Relaxed structures: Hg0.6875Zn0.25Cd0.0625Te/Hg0.375Cd0.625Se0.5625Te0.4375 on CdTe(001)

Each layer is strained to the substrate's lattice, and an alloy is one quasirandom cell.

Bulk Hg0.6875Zn0.25Cd0.0625Te, strained in its (001) plane (1 Cd, 11 Hg, 16 Te and 4 Zn atoms), relaxed in r2SCAN+rVV10:
32
Lattice="9.232 0 0 0 9.232 0 0 0 12.5447" pbc="T T T"
Hg 0.041 0.014 0.814
Zn 4.593 0.024 0.837
Hg 0.049 4.598 0.805
Cd 4.598 4.61 0.808
Te 6.819 0.002 2.286
Te 2.427 0.109 2.389
Te 6.927 4.62 2.376
Te 2.334 4.506 2.478
Hg 2.382 6.953 3.942
Zn 2.387 2.285 3.955
Hg 6.844 2.282 3.959
Hg 6.828 6.958 3.953
Te 0.107 2.292 5.35
Te 9.223 6.925 5.45
Te 4.511 2.311 5.587
Te 4.606 6.918 5.687
Hg 0.01 0.026 7.02
Zn 4.593 0.025 7.016
Hg 0.01 4.577 7.022
Zn 4.591 4.59 7.05
Te 6.812 0.008 8.485
Te 6.81 4.607 8.524
Te 2.413 9.228 8.52
Te 2.414 4.616 8.56
Hg 2.377 2.287 10.164
Hg 6.86 2.289 10.15
Hg 2.369 6.941 10.176
Hg 6.854 6.943 10.159
Te 0.001 2.306 11.693
Te 0.001 6.922 11.727
Te 4.621 2.203 11.871
Te 4.604 7.04 11.902

A superlattice of the two layers (17 Cd, 25 Hg, 14 Se, 34 Te and 6 Zn atoms), relaxed in r2SCAN:
96
Lattice="9.232 0 0 0 9.232 0 0 0 36.7326" pbc="T T T"
Zn 4.591 0.18 0.713
Cd 4.573 4.474 0.713
Hg 0.035 0.086 0.812
Hg 0.082 4.532 0.846
Te 6.788 0.066 2.216
Te 2.452 0.166 2.322
Te 6.896 4.589 2.306
Te 2.374 4.489 2.466
Hg 6.8 6.972 3.825
Zn 2.382 2.284 3.941
Hg 2.394 6.995 3.858
Hg 6.834 2.3 3.955
Te 0.103 2.296 5.328
Te 9.21 6.935 5.339
Te 4.503 2.31 5.571
Te 4.613 6.93 5.618
Hg 0.009 0 6.966
Zn 4.593 0.018 6.985
Hg 0.014 4.614 6.958
Zn 4.593 4.604 7.001
Te 6.811 0.006 8.444
Te 2.415 4.629 8.511
Te 6.809 4.617 8.473
Te 2.41 9.224 8.481
Hg 2.383 2.295 10.121
Hg 6.842 2.295 10.104
Hg 2.381 6.943 10.15
Hg 6.832 6.946 10.121
Te 9.225 2.306 11.637
Te 9.226 6.924 11.667
Te 4.619 2.203 11.854
Te 4.606 7.039 11.888
Hg 0.037 0.011 13.296
Hg 0.019 4.602 13.283
Zn 4.593 0.022 13.384
Cd 4.611 4.609 13.358
Te 6.841 9.22 14.813
Te 2.398 0.086 14.905
Te 6.947 4.636 14.919
Te 2.297 4.507 14.963
Zn 2.334 2.287 16.435
Hg 6.921 2.273 16.475
Hg 2.32 6.924 16.471
Hg 6.912 6.971 16.529
Te 0.134 2.309 17.941
Te 4.496 2.311 17.975
Te 0.018 6.912 18.116
Te 4.599 6.91 18.148
Hg 0.069 0.061 19.634
Cd 4.502 0.054 19.662
Cd 0.034 4.545 19.687
Cd 4.596 4.548 19.703
Se 6.932 4.525 21.067
Se 2.313 4.579 21.115
Se 2.305 0.032 21.16
Te 6.91 0.06 21.156
Cd 6.926 6.785 22.476
Hg 2.335 6.914 22.527
Hg 2.354 2.316 22.6
Cd 6.913 2.421 22.739
Se 0.034 2.35 24.039
Se 4.606 2.335 24.126
Te 0.006 6.897 24.086
Te 4.635 6.877 24.124
Hg 0.002 0.119 25.527
Hg 4.618 0.064 25.63
Hg 0.052 4.518 25.627
Cd 4.499 4.503 25.682
Te 2.276 0.036 27.203
Te 6.962 0.049 27.213
Se 2.282 4.56 27.166
Te 6.923 4.567 27.182
Cd 2.21 6.796 28.621
Cd 7.045 6.909 28.746
Cd 2.292 2.417 28.75
Cd 6.956 2.326 28.882
Se 0.046 2.369 30.216
Se 4.585 2.362 30.167
Se 0.049 6.858 30.207
Te 4.587 6.879 30.171
Hg 0.078 0.002 31.564
Cd 4.499 0.105 31.564
Cd 4.617 4.519 31.736
Cd 0.008 4.606 31.698
Te 6.917 0.029 33.044
Se 2.306 0.032 33.058
Se 2.311 4.578 33.102
Se 6.93 4.562 33.117
Hg 2.279 2.289 34.543
Cd 6.892 6.84 34.507
Hg 2.361 6.934 34.457
Cd 6.954 2.36 34.647
Se 4.608 2.205 36.013
Se 0.019 2.326 36.022
Te 0.029 6.91 36.037
Te 4.602 7.036 36.143
